Relaxed point defects in NaPd6Sn4 (P-6m2)

Each is one defect in a periodic cell, named by the atoms that it adds and removes. Nearby atoms may have rearranged, and its site needn't be the most stable one. Unless it was free, the lattice is the bulk crystal's, which may come from another functional.

One Sn vacancy (Na6Pd36Sn23), relaxed in r2SCAN:
65
Lattice="7.7456 0 -8.0871 -3.8728 6.7079 -8.0871 3.8728 6.7079 8.0871" pbc="T T T"
Na 3.869 6.706 -12.131
Pd 3.877 9.483 -10.282
Sn 3.906 4.218 -10.084
Pd 1.507 5.345 -10.083
Sn 6.021 7.939 -10.082
Sn 1.694 7.995 -10.142
Pd 6.307 5.312 -9.597
Pd 5.321 3.072 -8.087
Na 3.782 6.76 -8.087
Pd 0.044 7.177 -8.089
Pd 1.552 9.79 -8.085
Pd 6.237 9.865 -8.085
Sn 0 4.472 -8.005
Pd 7.754 2.806 -6.577
Pd 6.299 5.298 -6.577
Sn 5.606 1.274 -6.09
Sn 3.881 4.231 -6.092
Sn 6.046 7.924 -6.09
Sn -1.732 7.953 -6.092
Pd 3.87 9.439 -6.091
Pd 5.382 12.048 -6.091
Sn 1.669 7.952 -6.032
Sn 7.771 10.885 -6.032
Pd -1.468 5.325 -5.893
Pd 1.472 5.317 -5.893
Sn 7.746 4.472 -4.403
Pd 5.381 3.133 -4.093
Pd 7.768 7.189 -4.093
Pd -1.531 9.802 -4.093
Pd 3.873 0.499 -4.044
Pd 2.364 3.133 -3.994
Na 3.873 6.712 -4.044
Pd -0.022 7.189 -3.994
Pd 1.504 9.812 -4.044
Pd 6.242 9.812 -4.044
Pd 9.276 9.802 -3.994
Sn 3.873 11.18 -4.044
Sn 0 4.472 -3.684
Pd 6.273 5.317 -2.194
Pd 9.213 5.325 -2.194
Sn 6.077 7.952 -2.055
Sn -0.025 10.885 -2.055
Sn 2.139 1.274 -1.997
Sn 3.865 4.231 -1.995
Sn 1.7 7.924 -1.997
Sn 9.478 7.953 -1.995
Pd 3.875 9.439 -1.996
Pd 2.364 12.048 -1.996
Pd -0.008 2.806 -1.51
Pd 1.447 5.298 -1.51
Sn 7.746 4.472 -0.082
Pd 2.424 3.072 0
Na 3.963 6.76 0
Pd 7.702 7.177 0.002
Pd 0 7.271 0
Pd 6.193 9.79 -0.002
Pd 1.509 9.865 -0.002
Na 0 13.311 0
Pd 1.439 5.312 1.51
Sn 3.839 4.218 1.997
Pd 6.239 5.345 1.996
Sn 1.724 7.939 1.995
Sn 6.052 7.995 2.055
Pd 3.868 9.483 2.194
Na 3.876 6.706 4.044
